Relaxed point defects in MgS (Fm-3m)

Each is one defect in a periodic cell, named by the atoms that it adds and removes. Nearby atoms may have rearranged, and its site needn't be the most stable one. Unless it was free, the lattice is the bulk crystal's, which may come from another functional.

Li in place of one Mg atom (LiMg63S64, charge -1), relaxed in r2SCAN:
128
Lattice="-10.4061 0 10.4061 0 10.4061 10.4061 -10.4061 10.4061 0" pbc="T T T"
Li -0.002 0.007 0.006
Mg -2.57 2.57 0
Mg -5.203 5.203 0
Mg -7.837 7.837 0
Mg -2.57 0 2.57
S -2.606 2.606 2.606
Mg 0 2.57 2.57
S -5.203 5.204 2.605
Mg -10.407 7.836 2.569
S -7.8 7.8 2.606
Mg -7.836 10.406 2.569
S -10.407 10.406 2.653
Mg -5.203 0 5.203
S -5.203 2.606 5.203
Mg -10.406 5.203 5.203
S -7.801 5.204 5.203
Mg -5.203 5.204 5.203
S -2.605 5.203 5.203
Mg 0 5.203 5.203
Mg -13.004 7.808 5.2
S -10.406 7.797 5.204
Mg -7.808 7.808 5.199
S -5.203 7.802 5.203
S -13.016 10.406 5.205
Mg -10.406 10.406 5.188
S -7.797 10.406 5.205
Mg -5.203 10.406 5.203
Mg -13.004 13.004 5.199
S -10.406 13.016 5.205
Mg -7.808 13.004 5.199
Mg -7.837 0 7.836
Mg -10.406 2.569 7.836
S -7.8 2.606 7.8
Mg -13.004 5.2 7.808
S -10.406 5.205 7.796
Mg -7.808 5.2 7.808
S -5.203 5.204 7.801
Mg -15.613 7.808 7.808
S -13.008 7.804 7.804
Mg -10.406 7.8 7.799
S -7.804 7.804 7.804
Mg -5.199 7.808 7.808
S -2.606 7.8 7.8
Mg 0 7.837 7.837
S -15.608 10.406 7.797
Mg -13.013 10.406 7.799
S -10.407 10.406 7.808
Mg -7.8 10.406 7.8
S -5.205 10.406 7.796
Mg -2.569 10.406 7.837
Mg -15.613 13.004 7.808
S -13.008 13.008 7.804
Mg -10.406 13.013 7.8
S -7.804 13.008 7.804
Mg -5.199 13.004 7.808
Mg -13.004 15.613 7.808
S -10.406 15.608 7.797
Mg -7.808 15.613 7.808
Mg -7.836 2.57 10.406
S -10.406 2.653 10.406
S -13.016 5.205 10.406
Mg -10.406 5.188 10.406
S -7.797 5.205 10.406
Mg -5.203 5.203 10.406
S -15.607 7.797 10.406
Mg -13.013 7.8 10.406
S -10.406 7.808 10.406
Mg -7.799 7.8 10.406
S -5.205 7.797 10.406
Mg -2.569 7.836 10.406
S -18.159 10.406 10.405
Mg -15.624 10.406 10.406
S -13.004 10.406 10.406
Mg -10.406 10.406 10.406
S -7.808 10.406 10.407
Mg -5.188 10.406 10.406
S -2.653 10.406 10.407
S -15.608 13.016 10.406
Mg -13.013 13.013 10.406
S -10.406 13.004 10.406
Mg -7.8 13.013 10.406
S -5.205 13.016 10.406
S -13.016 15.607 10.406
Mg -10.406 15.624 10.406
S -7.797 15.608 10.406
S -10.406 18.158 10.406
Mg -13.004 5.2 13.004
S -10.406 5.205 13.015
Mg -7.808 5.199 13.004
Mg -15.613 7.808 13.004
S -13.008 7.805 13.008
Mg -10.406 7.8 13.013
S -7.805 7.804 13.008
Mg -5.2 7.808 13.004
S -15.607 10.406 13.016
Mg -13.012 10.406 13.013
S -10.406 10.406 13.004
Mg -7.799 10.406 13.013
S -5.205 10.406 13.015
S -18.206 13.012 13.012
Mg -15.613 13.004 13.004
S -13.008 13.008 13.008
Mg -10.406 13.013 13.013
S -7.805 13.008 13.008
Mg -5.2 13.004 13.004
S -15.609 15.609 13.011
Mg -13.004 15.613 13.004
S -10.406 15.608 13.016
Mg -7.808 15.613 13.004
S -13.013 18.206 13.012
Mg -13.004 7.808 15.613
S -10.406 7.797 15.607
Mg -7.808 7.808 15.613
S -13.016 10.406 15.608
Mg -10.406 10.406 15.624
S -7.797 10.406 15.607
S -15.609 13.011 15.609
Mg -13.004 13.004 15.613
S -10.406 13.016 15.608
Mg -7.808 13.004 15.612
S -18.207 15.609 15.609
Mg -15.609 15.609 15.609
S -13.011 15.609 15.609
S -15.609 18.206 15.609
S -10.406 10.406 18.158
S -13.012 13.012 18.206
S -15.609 15.609 18.207
S -18.206 18.206 18.206

Na in place of one Mg atom (Mg26NaS27, charge +1), relaxed in r2SCAN:
54
Lattice="-7.8046 0 7.8046 0 7.8046 7.8046 -7.8046 7.8046 0" pbc="T T T"
Mg -2.613 2.603 0.01
Na -0.287 0.006 0.291
S -5.208 5.29 2.535
Mg -2.558 0.002 2.56
Mg -5.196 2.647 2.562
S -2.602 2.629 2.605
Mg -7.812 5.206 2.616
Mg -7.811 10.408 2.617
S -7.795 7.807 2.777
Mg -5.265 7.807 2.8
Mg -4.896 0.001 4.897
S -5.135 2.675 5.131
Mg -2.562 2.646 5.199
S -7.792 5.196 5.208
Mg -5.188 5.206 5.19
S -2.534 5.289 5.211
S -10.33 7.807 5.196
Mg -7.8 7.808 5.214
S -7.793 10.42 5.207
Mg -7.732 2.66 5.289
S -5.252 7.807 5.257
Mg -2.795 7.807 5.269
Mg -7.73 12.953 5.292
S -13.494 7.812 7.215
Mg -5.289 2.661 7.73
Mg -5.287 12.954 7.732
Mg -7.813 5.212 7.817
S -5.204 5.194 7.794
Mg -2.613 5.208 7.814
S -10.484 5.299 7.795
Mg -10.227 7.806 7.771
S -7.76 7.807 7.763
Mg -5.211 7.807 7.804
S -2.775 7.807 7.797
S -10.484 10.313 7.795
Mg -7.813 10.402 7.816
S -5.203 10.418 7.794
S -7.854 2.747 7.857
S -7.854 12.867 7.858
Mg -7.767 7.807 10.233
S -5.194 7.807 10.333
S -13.013 10.324 10.34
Mg -10.401 5.215 10.405
S -10.405 7.807 10.411
Mg -10.402 10.399 10.405
Mg -13.001 12.967 10.367
S -10.408 12.985 10.409
S -7.791 5.298 10.488
S -7.793 10.315 10.486
S -12.936 12.937 12.938
S -10.34 10.323 13.017
Mg -12.994 10.407 12.994
Mg -10.365 12.967 13.003
S -7.221 7.801 13.494

Na in place of one Mg atom (Mg63NaS64, charge -1), relaxed in r2SCAN:
128
Lattice="-10.4061 0 10.4061 0 10.4061 10.4061 -10.4061 10.4061 0" pbc="T T T"
Na 0 0 0
Mg -2.578 2.578 0
Mg -5.203 5.203 0
Mg -7.828 7.828 0
Mg -2.579 0 2.579
Mg -5.2 2.599 2.6
S -2.603 2.603 2.603
Mg 0 2.579 2.579
Mg -7.808 5.207 2.599
S -5.204 5.204 2.605
Mg -2.599 5.2 2.6
Mg -10.406 7.828 2.579
S -7.802 7.804 2.603
Mg -7.828 10.407 2.579
S -10.406 10.406 2.701
Mg -5.203 0 5.203
Mg -7.807 2.599 5.207
S -5.203 2.605 5.204
Mg -2.599 2.6 5.2
Mg -10.406 5.203 5.203
S -7.801 5.203 5.203
Mg -5.203 5.203 5.203
S -2.605 5.204 5.204
Mg 0 5.203 5.203
Mg -13.005 7.807 5.2
S -10.406 7.794 5.206
Mg -7.807 7.807 5.201
S -5.203 7.801 5.204
S -13.019 10.407 5.206
Mg -10.407 10.406 5.206
S -7.795 10.406 5.206
Mg -5.202 10.406 5.203
S -10.406 13.018 5.206
Mg -7.807 13.005 5.201
Mg -7.828 0 7.828
Mg -10.406 2.578 7.828
S -7.804 2.604 7.804
Mg -5.207 2.599 7.807
Mg -13.005 5.2 7.808
S -10.405 5.206 7.795
Mg -7.806 5.201 7.807
S -5.202 5.204 7.801
Mg -15.613 7.807 7.808
S -13.009 7.803 7.803
Mg -10.406 7.797 7.798
S -7.804 7.804 7.804
Mg -5.201 7.807 7.808
S -2.603 7.804 7.802
Mg 0 7.828 7.829
S -15.606 10.406 7.793
Mg -13.014 10.406 7.798
S -10.405 10.406 7.802
Mg -7.796 10.406 7.797
S -5.205 10.406 7.795
Mg -2.578 10.406 7.83
S -13.01 13.01 7.803
Mg -10.407 13.015 7.798
S -7.805 13.009 7.804
Mg -5.201 13.005 7.808
Mg -13.005 15.613 7.808
S -10.406 15.606 7.794
Mg -7.807 15.612 7.807
Mg -7.828 2.578 10.407
S -10.406 2.701 10.407
S -13.018 5.206 10.407
Mg -10.406 5.206 10.406
S -7.795 5.206 10.406
Mg -5.203 5.203 10.406
S -15.607 7.795 10.407
Mg -13.015 7.797 10.406
S -10.406 7.802 10.407
Mg -7.797 7.797 10.407
S -5.206 7.794 10.407
Mg -2.578 7.828 10.406
S -18.112 10.406 10.407
Mg -15.607 10.407 10.405
S -13.011 10.406 10.408
Mg -10.406 10.406 10.406
S -7.801 10.406 10.406
Mg -5.205 10.406 10.407
S -2.701 10.407 10.407
S -15.606 13.018 10.406
Mg -13.015 13.016 10.406
S -10.406 13.012 10.406
Mg -7.797 13.015 10.407
S -5.205 13.018 10.407
S -13.018 15.607 10.407
Mg -10.406 15.607 10.406
S -7.795 15.606 10.406
S -10.406 18.111 10.407
S -10.407 5.206 13.018
Mg -7.807 5.2 13.005
Mg -15.611 7.807 13.006
S -13.008 7.804 13.008
Mg -10.405 7.797 13.016
S -7.802 7.803 13.009
Mg -5.2 7.807 13.006
S -15.607 10.406 13.017
Mg -13.016 10.406 13.017
S -10.407 10.406 13.011
Mg -7.798 10.406 13.015
S -5.206 10.406 13.019
S -18.209 13.009 13.01
Mg -15.612 13.005 13.005
S -13.008 13.009 13.008
Mg -10.406 13.015 13.016
S -7.803 13.009 13.01
S -15.61 15.609 13.012
Mg -13.006 15.612 13.006
S -10.407 15.607 13.018
S -13.009 18.209 13.009
Mg -13.005 7.807 15.612
S -10.406 7.795 15.608
Mg -7.807 7.807 15.612
S -13.016 10.406 15.609
Mg -10.405 10.406 15.606
S -7.794 10.406 15.607
S -15.609 13.012 15.61
Mg -13.005 13.005 15.612
S -10.406 13.018 15.607
S -18.207 15.609 15.609
Mg -15.609 15.61 15.609
S -13.011 15.609 15.61
S -15.609 18.208 15.61
S -10.407 10.406 18.11
S -13.01 13.008 18.209
S -15.609 15.609 18.207
S -18.21 18.209 18.209

As in place of one S atom (AsMg27S26, charge +1), relaxed in r2SCAN:
54
Lattice="-7.8046 0 7.8046 0 7.8046 7.8046 -7.8046 7.8046 0" pbc="T T T"
S -7.873 7.72 2.532
S -2.653 2.601 2.601
S -5.213 5.199 2.607
Mg -5.254 7.756 2.646
S -7.308 10.405 4.696
Mg -7.724 7.788 5.121
Mg -7.804 2.602 5.201
S -5.256 2.604 5.188
Mg -2.774 2.602 5.189
S -2.533 5.108 5.203
Mg -10.373 5.25 5.214
S -7.799 5.217 5.195
Mg -5.19 5.202 5.224
Mg -12.995 7.811 5.224
Mg -2.57 7.759 5.214
S -10.341 7.898 5.201
S -5.134 7.723 5.266
S -7.853 2.603 7.723
Mg -5.303 2.6 7.719
S -7.806 7.898 7.737
S -7.808 12.915 7.738
Mg -13.011 5.243 7.827
S -10.414 5.23 7.807
S -5.224 5.151 7.838
Mg -7.82 5.252 7.769
Mg -10.418 7.815 7.815
Mg -5.203 7.761 7.823
S -2.605 7.774 7.807
Mg -0.012 7.76 7.774
S -13.026 7.852 7.834
S -10.445 10.407 7.844
Mg -2.613 10.403 7.815
Mg -10.419 12.997 7.815
S -5.201 10.405 7.858
Mg -7.788 10.407 7.971
Mg -8.046 2.612 10.128
S -7.868 5.281 10.335
Mg -10.429 5.246 10.405
Mg -7.829 7.807 10.394
S -5.212 7.809 10.413
S -10.442 7.858 10.423
Mg -5.216 10.405 10.418
S -10.437 12.954 10.423
Mg -7.828 13.006 10.392
Mg -10.428 15.565 10.403
Mg -5.248 5.248 10.454
Mg -10.319 10.406 10.505
S -7.791 10.407 10.455
As -13.318 10.402 10.721
Mg -7.726 5.223 12.929
S -7.798 7.79 13.004
S -10.328 10.405 13.055
S -12.939 13.093 13.076
Mg -12.736 10.417 13.25

As in place of one S atom (AsMg27S26, charge +3), loosely relaxed in r2SCAN:
54
Lattice="-7.8046 0 7.8046 0 7.8046 7.8046 -7.8046 7.8046 0" pbc="T T T"
Mg -0.543 2.02 2.015
Mg -5.187 2.598 2.59
S -2.687 2.603 2.588
S -5.19 5.138 2.609
Mg -2.642 5.17 2.616
S -7.812 7.621 2.58
Mg -5.183 7.559 2.625
S -5.187 2.62 5.132
S -5.188 7.9 5.14
S -7.702 10.434 5.126
Mg -2.639 2.616 5.156
Mg -10.349 5.239 5.236
S -7.765 5.192 5.185
Mg -5.173 5.225 5.215
S -2.568 5.201 5.193
Mg -7.778 7.731 5.193
S -10.357 7.839 5.206
Mg -12.966 7.865 5.244
Mg -5.178 2.632 7.547
S -7.799 2.593 7.631
Mg -7.763 5.19 7.732
S -10.344 5.207 7.849
Mg -10.365 7.803 7.798
S -7.752 7.802 7.814
Mg -5.165 7.807 7.805
S -2.568 7.818 7.817
S -10.375 10.404 7.801
S -5.18 10.418 7.844
Mg -10.379 13.01 7.801
S -7.779 12.968 7.805
S -5.179 5.15 7.878
Mg -12.967 5.251 7.858
S -12.989 7.931 7.926
Mg -7.742 10.405 7.884
S -10.368 7.81 10.403
Mg -7.743 7.898 10.405
S -5.186 7.863 10.411
Mg -10.17 10.377 10.373
S -7.728 10.416 10.414
S -10.441 12.916 10.419
Mg -7.8 12.945 10.404
Mg -10.458 15.5 10.437
S -7.611 5.066 10.49
Mg -5.067 5.467 10.516
As -14.337 10.887 10.998
S -10.42 10.42 12.916
Mg -7.793 10.411 12.948
Mg -10.381 7.803 13.006
S -7.777 7.815 12.962
Mg -15.587 13.111 13.107
S -12.943 13.132 13.125
Mg -12.847 10.528 13.252
Mg -10.45 10.439 15.495
Mg -15.564 15.505 15.502

As in place of one S atom (AsMg27S26, charge +2, atomic moments summing to 0.5 μB), relaxed in r2SCAN:
54
Lattice="-7.8046 0 7.8046 0 7.8046 7.8046 -7.8046 7.8046 0" pbc="T T T"
Mg -0.316 2.624 2.325
S -7.823 7.758 2.541
S -2.684 2.602 2.6
S -5.211 5.151 2.608
Mg -5.221 7.595 2.63
S -7.383 10.405 4.776
Mg -7.75 7.76 5.148
S -5.256 2.602 5.182
Mg -2.773 2.601 5.187
S -2.551 5.121 5.197
Mg -10.369 5.24 5.219
S -7.799 5.21 5.191
Mg -5.196 5.19 5.224
S -5.144 7.743 5.231
Mg -12.999 7.813 5.221
Mg -2.562 7.761 5.221
S -10.357 7.884 5.195
Mg -4.928 10.39 5.518
S -7.839 2.602 7.729
Mg -5.28 2.603 7.662
Mg -13.009 5.224 7.821
S -10.419 5.227 7.811
Mg -7.824 5.245 7.761
Mg -10.409 7.814 7.805
Mg -5.205 7.775 7.823
S -2.611 7.777 7.815
Mg -0.017 7.765 7.765
S -7.801 7.885 7.752
S -10.437 10.406 7.834
Mg -2.607 10.403 7.808
S -7.799 12.927 7.753
Mg -10.409 12.997 7.806
S -5.221 5.146 7.86
S -13.024 7.859 7.86
S -5.204 10.403 7.884
Mg -7.79 10.405 7.973
S -7.834 5.263 10.343
Mg -10.428 5.229 10.404
Mg -5.234 5.411 10.421
Mg -7.828 7.818 10.397
Mg -2.621 7.783 10.405
S -10.465 7.86 10.422
S -5.213 7.856 10.412
Mg -5.23 10.406 10.43
S -10.465 12.95 10.421
Mg -7.824 12.998 10.396
Mg -10.264 10.403 10.481
S -7.786 10.406 10.458
As -13.474 10.404 10.873
Mg -7.753 5.247 12.951
S -7.795 7.795 12.998
S -10.332 10.402 13.04
Mg -7.806 10.405 13.008
S -12.951 13.053 13.024

As in place of one S atom (AsMg64S63, charge -1), relaxed in r2SCAN:
128
Lattice="-10.4061 0 10.4061 0 10.4061 10.4061 -10.4061 10.4061 0" pbc="T T T"
Mg -5.197 2.601 2.601
S -2.599 2.601 2.602
Mg -7.804 5.208 2.601
S -5.202 5.203 2.601
Mg -10.41 7.809 2.602
S -7.805 7.807 2.601
Mg -13.002 10.402 2.601
S -10.444 10.368 2.602
Mg -7.804 2.601 5.208
S -5.202 2.601 5.203
Mg -10.409 5.206 5.207
S -7.804 5.203 5.203
Mg -5.2 5.207 5.206
S -2.605 5.207 5.207
Mg -13.007 7.804 5.202
S -10.41 7.801 5.207
Mg -7.805 7.81 5.207
S -5.199 7.802 5.206
Mg -2.601 7.805 5.202
Mg -15.606 10.403 5.206
S -13.011 10.402 5.207
Mg -10.397 10.415 5.194
S -7.805 10.368 5.24
Mg -13.003 13.008 5.207
S -10.444 13.008 5.241
Mg -10.411 2.601 7.81
S -7.804 2.602 7.807
Mg -13.007 5.201 7.805
S -10.409 5.207 7.801
Mg -7.804 5.207 7.81
S -5.199 5.207 7.801
Mg -2.601 5.202 7.804
Mg -15.61 7.804 7.804
S -13.007 7.804 7.805
Mg -10.405 7.804 7.805
S -7.804 7.805 7.805
Mg -5.204 7.805 7.804
S -2.601 7.805 7.805
Mg 0.001 7.805 7.805
Mg -18.21 10.402 7.809
S -15.605 10.402 7.801
Mg -13.007 10.407 7.804
S -10.41 10.402 7.808
Mg -7.805 10.402 7.799
S -5.199 10.402 7.808
Mg -15.605 13.008 7.809
S -13.007 13.008 7.805
Mg -10.41 13.007 7.8
S -7.805 13.008 7.802
S -10.41 15.613 7.808
Mg -13.002 2.601 10.401
S -10.443 2.601 10.369
Mg -15.605 5.206 10.403
S -13.011 5.207 10.402
Mg -10.397 5.194 10.415
S -7.804 5.24 10.368
Mg -18.21 7.809 10.402
S -15.605 7.801 10.402
Mg -13.007 7.804 10.407
S -10.409 7.808 10.402
Mg -7.804 7.799 10.402
S -5.199 7.808 10.402
Mg -2.601 7.805 10.407
Mg -20.803 10.415 10.415
S -18.21 10.368 10.368
Mg -15.618 10.415 10.415
S -13.004 10.402 10.402
Mg -10.409 10.403 10.403
S -7.804 10.406 10.405
Mg -5.199 10.403 10.403
S -2.605 10.402 10.402
Mg -18.209 13.007 10.432
S -15.571 13.008 10.368
Mg -13.012 13.007 10.402
S -10.406 13.008 10.406
Mg -7.804 13.007 10.401
S -5.202 13.008 10.405
Mg -15.617 15.601 10.415
S -13.004 15.613 10.402
Mg -10.409 15.613 10.403
S -7.804 15.609 10.405
S -10.409 18.208 10.402
Mg -13.002 5.207 13.008
S -10.443 5.24 13.008
Mg -15.605 7.81 13.007
S -13.007 7.805 13.008
Mg -10.41 7.799 13.008
S -7.804 7.802 13.008
Mg -18.211 10.433 13.007
S -15.571 10.368 13.007
Mg -13.012 10.402 13.007
S -10.406 10.406 13.007
Mg -7.804 10.401 13.007
S -5.202 10.406 13.008
Mg -20.786 13.007 13.009
As -18.211 13.008 13.008
Mg -15.635 13.008 13.006
S -13.01 13.008 13.008
Mg -10.411 13.007 13.007
S -7.804 13.008 13.008
Mg -18.21 15.583 13.008
S -15.571 15.647 13.007
Mg -13.012 15.614 13.007
S -10.406 15.609 13.008
Mg -15.605 18.206 13.007
S -13.007 18.211 13.008
S -10.41 7.808 15.613
Mg -15.618 10.415 15.6
S -13.004 10.402 15.613
Mg -10.409 10.403 15.613
S -7.804 10.406 15.609
Mg -18.212 13.007 15.583
S -15.572 13.008 15.646
Mg -13.013 13.008 15.614
S -10.406 13.008 15.609
Mg -20.804 15.601 15.601
S -18.211 15.647 15.647
Mg -15.618 15.6 15.6
S -13.004 15.613 15.613
Mg -18.211 18.206 15.613
S -15.605 18.214 15.613
Mg -13.007 10.408 18.21
S -10.409 10.402 18.207
Mg -15.604 13.008 18.205
S -13.007 13.008 18.211
Mg -18.211 15.614 18.205
S -15.605 15.613 18.214
S -18.21 18.211 18.211

As in place of one S atom (AsMg64S63, atomic moments summing to 0.6 μB), relaxed in r2SCAN:
128
Lattice="-10.4061 0 10.4061 0 10.4061 10.4061 -10.4061 10.4061 0" pbc="T T T"
Mg -0.096 2.602 2.516
S -2.624 2.601 2.594
Mg -7.804 5.207 2.6
S -5.204 5.203 2.599
S -7.803 7.804 2.599
S -10.433 10.39 2.588
Mg -7.803 10.37 2.599
Mg -5.201 0.004 5.203
S -5.203 2.601 5.201
Mg -2.597 2.601 5.194
Mg -10.405 5.214 5.202
S -7.805 5.203 5.201
Mg -5.201 5.199 5.203
S -2.597 5.192 5.203
Mg -13.003 7.81 5.202
S -10.403 7.814 5.199
Mg -7.799 7.805 5.208
S -5.196 7.792 5.208
Mg -2.597 7.799 5.201
S -13.003 10.417 5.202
Mg -10.39 10.412 5.188
S -7.792 10.388 5.23
Mg -5.195 10.394 5.209
S -10.364 13.008 5.159
Mg -7.719 13.008 5.291
S -7.809 2.601 7.781
Mg -5.209 2.601 7.808
Mg -13.007 5.208 7.804
S -10.41 5.209 7.795
Mg -7.808 5.214 7.799
S -5.202 5.191 7.807
Mg -2.601 5.203 7.804
Mg -15.609 7.81 7.807
S -13.007 7.813 7.803
Mg -10.405 7.81 7.8
S -7.803 7.805 7.803
Mg -5.202 7.799 7.807
S -2.601 7.796 7.803
S -15.608 10.417 7.807
Mg -13.007 10.406 7.804
S -10.406 10.417 7.799
Mg -7.8 10.394 7.808
S -5.198 10.399 7.811
Mg -2.601 10.401 7.804
S -13.006 13.007 7.803
Mg -10.397 13.007 7.799
S -7.797 13.008 7.824
Mg -5.184 13.007 7.823
S -10.407 15.598 7.8
Mg -10.405 18.205 7.8
Mg -7.888 2.601 10.314
S -10.46 2.601 10.351
Mg -15.609 5.214 10.405
S -13.015 5.209 10.401
Mg -10.412 5.215 10.397
S -7.815 5.221 10.376
S -15.611 7.814 10.408
Mg -13.011 7.81 10.405
S -10.412 7.817 10.399
Mg -7.809 7.805 10.398
S -5.205 7.795 10.408
Mg -2.605 7.798 10.405
S -18.221 10.387 10.375
Mg -15.622 10.411 10.418
S -13.01 10.417 10.405
Mg -10.406 10.41 10.403
S -7.803 10.406 10.406
Mg -5.202 10.395 10.405
S -2.609 10.399 10.402
Mg -0.006 10.394 10.397
S -15.65 13.007 10.448
Mg -13.01 13.007 10.411
S -10.404 13.007 10.406
Mg -7.806 13.007 10.413
S -5.205 13.008 10.406
Mg -2.621 13.007 10.386
Mg -15.623 15.603 10.419
S -13.01 15.598 10.405
Mg -10.406 15.605 10.403
S -7.802 15.609 10.406
S -10.412 18.199 10.4
Mg -13.013 5.215 13.003
S -10.434 5.22 12.995
Mg -7.805 5.239 13.007
Mg -15.601 7.804 13.012
S -13.006 7.805 13.006
Mg -10.411 7.805 13.002
S -7.803 7.805 13.006
S -15.58 10.389 13.018
Mg -13.001 10.394 13.01
S -10.404 10.406 13.007
Mg -7.804 10.402 13.006
S -5.203 10.406 13.005
As -18.209 13.008 13.006
S -12.981 13.007 13.012
Mg -10.394 13.007 13.004
S -7.803 13.008 13.006
Mg -5.212 13.008 13.009
S -15.581 15.625 13.018
Mg -13.002 15.621 13.01
S -10.404 15.609 13.007
Mg -15.602 18.211 13.012
S -13.006 18.211 13.006
Mg -10.411 18.21 13.002
Mg -13.012 20.801 13.003
Mg -15.51 13.007 13.09
S -10.404 7.795 15.606
S -12.998 10.4 15.612
Mg -10.405 10.395 15.608
S -7.804 10.406 15.607
Mg -12.986 13.007 15.626
S -10.403 13.008 15.606
Mg -7.801 13.008 15.599
Mg -20.797 15.604 15.594
S -18.198 15.629 15.637
Mg -15.601 15.621 15.615
S -12.998 15.616 15.612
Mg -18.205 18.211 15.615
S -15.602 18.223 15.614
S -15.553 13.007 15.661
S -10.409 10.399 18.201
S -13.006 13.007 18.209
Mg -10.423 13.007 18.19
Mg -18.207 15.621 18.214
S -15.605 15.616 18.217
S -18.21 18.211 18.209
Mg -18.214 20.801 18.205
Mg -18.215 18.21 20.803

P in place of one S atom (Mg27PS26, charge +1, atomic moments summing to 1.1 μB), relaxed in r2SCAN:
54
Lattice="-7.8046 0 7.8046 0 7.8046 7.8046 -7.8046 7.8046 0" pbc="T T T"
Mg -2.602 2.603 0
Mg -0.106 2.622 2.527
Mg -2.599 0.014 2.603
Mg -5.201 2.605 2.6
S -2.62 2.605 2.596
S -5.199 5.153 2.602
Mg -2.596 5.197 2.602
Mg -5.184 7.626 2.618
S -7.772 7.824 2.595
Mg -5.198 0.013 5.206
Mg -7.8 2.603 5.201
S -5.206 2.605 5.185
Mg -2.611 2.603 5.193
Mg -10.392 5.212 5.215
S -7.799 5.214 5.19
Mg -5.199 5.197 5.207
S -2.597 5.189 5.203
S -10.406 7.819 5.199
Mg -7.802 7.805 5.205
S -5.191 7.804 5.191
Mg -2.582 7.794 5.22
S -7.763 10.409 5.16
Mg -5.127 10.39 5.302
Mg -5.275 2.623 7.704
S -7.834 2.609 7.773
S -10.416 5.215 7.808
Mg -7.819 5.22 7.786
S -5.211 5.209 7.815
Mg -2.6 5.207 7.801
S -13.011 7.822 7.834
Mg -10.403 7.805 7.803
S -7.805 7.825 7.802
Mg -5.203 7.815 7.8
S -2.603 7.797 7.816
Mg -0.009 7.802 7.792
S -10.444 10.409 7.846
Mg -7.791 10.41 7.813
S -5.196 10.408 7.821
S -7.801 12.999 7.806
Mg -5.204 13 7.802
S -7.79 5.206 10.395
Mg -5.217 5.388 10.388
S -10.417 7.806 10.416
Mg -7.805 7.816 10.403
S -5.201 7.861 10.406
P -13.005 10.409 10.405
S -7.782 10.408 10.41
S -10.434 12.994 10.411
Mg -7.802 12.999 10.402
Mg -10.295 10.391 10.478
Mg -7.804 5.207 13.007
S -7.79 7.797 13.003
S -10.373 10.405 13.036
S -13 12.996 12.977

P in place of one S atom (Mg27PS26, charge +3), loosely relaxed in r2SCAN:
54
Lattice="-7.8046 0 7.8046 0 7.8046 7.8046 -7.8046 7.8046 0" pbc="T T T"
Mg -0.5 2.031 2.031
S -2.676 2.593 2.581
S -5.181 5.14 2.606
Mg -2.64 5.163 2.614
S -7.796 7.625 2.585
Mg -5.177 7.566 2.625
S -5.181 2.616 5.129
S -5.195 7.891 5.14
S -7.702 10.467 5.096
Mg -2.641 2.615 5.153
Mg -10.351 5.235 5.234
S -7.765 5.186 5.184
Mg -5.172 5.219 5.212
S -2.568 5.204 5.195
Mg -7.775 7.721 5.187
S -10.351 7.837 5.199
Mg -12.963 7.863 5.24
S -7.799 2.594 7.629
Mg -5.179 2.627 7.554
Mg -7.762 5.186 7.722
S -10.337 5.203 7.845
Mg -10.363 7.801 7.794
S -7.75 7.805 7.811
Mg -5.162 7.804 7.803
S -2.566 7.813 7.811
S -10.363 10.404 7.802
S -5.185 10.415 7.823
Mg -10.383 13.009 7.803
S -7.776 12.974 7.816
S -5.185 5.142 7.885
Mg -12.959 5.242 7.856
S -12.984 7.925 7.925
Mg -7.738 10.412 7.889
S -10.36 7.803 10.398
S -5.185 7.847 10.409
Mg -7.737 7.902 10.412
Mg -10.163 10.371 10.371
S -7.722 10.414 10.409
Mg -5.178 10.396 10.382
S -10.438 12.912 10.418
Mg -7.793 12.946 10.407
Mg -10.453 15.502 10.427
S -7.63 5.047 10.523
Mg -12.879 13.23 10.523
P -14.471 10.991 11.071
S -10.428 10.421 12.91
Mg -7.791 10.412 12.945
Mg -10.388 7.808 13.003
S -7.781 7.825 12.971
Mg -15.588 13.137 13.134
S -12.946 13.133 13.123
Mg -12.87 10.523 13.206
Mg -10.452 10.431 15.496
Mg -15.561 15.513 15.51

P in place of one S atom (Mg27PS26, charge +2, atomic moments summing to 0.5 μB), relaxed in r2SCAN:
54
Lattice="-7.8046 0 7.8046 0 7.8046 7.8046 -7.8046 7.8046 0" pbc="T T T"
S -7.825 7.756 2.541
S -2.674 2.603 2.593
S -5.207 5.166 2.603
Mg -5.228 7.637 2.635
S -7.365 10.406 4.758
Mg -7.747 7.747 5.144
Mg -7.798 2.601 5.197
S -5.247 2.603 5.168
Mg -2.771 2.603 5.176
S -2.543 5.123 5.19
Mg -10.368 5.24 5.211
S -7.795 5.207 5.188
Mg -5.191 5.192 5.218
S -5.143 7.744 5.233
Mg -12.993 7.813 5.215
Mg -2.56 7.764 5.214
S -10.35 7.886 5.189
Mg -4.912 10.388 5.504
Mg -5.261 2.602 7.649
S -7.825 2.604 7.723
S -7.794 7.885 7.744
S -7.792 12.929 7.746
Mg -13.001 5.229 7.821
S -10.411 5.228 7.803
Mg -7.816 5.244 7.76
Mg -10.403 7.814 7.8
Mg -5.196 7.773 7.825
S -2.603 7.778 7.807
Mg -0.009 7.768 7.764
S -10.421 10.407 7.818
Mg -10.403 12.999 7.801
S -5.214 5.137 7.863
S -13.017 7.87 7.86
S -5.196 10.405 7.873
Mg -7.78 10.407 7.971
Mg -8.108 2.622 10.114
S -7.836 5.266 10.342
Mg -10.428 5.234 10.396
Mg -5.238 5.372 10.431
Mg -7.819 7.819 10.392
S -5.206 7.842 10.408
Mg -2.621 7.78 10.397
S -10.465 7.874 10.416
S -7.774 10.408 10.449
Mg -5.218 10.406 10.417
S -10.465 12.942 10.414
Mg -7.817 13.001 10.39
Mg -10.252 10.407 10.461
P -13.587 10.406 10.986
Mg -7.749 5.261 12.947
S -7.792 7.799 12.995
S -10.326 10.404 13.025
S -12.95 13.058 13.027
Mg -10.405 10.405 15.606
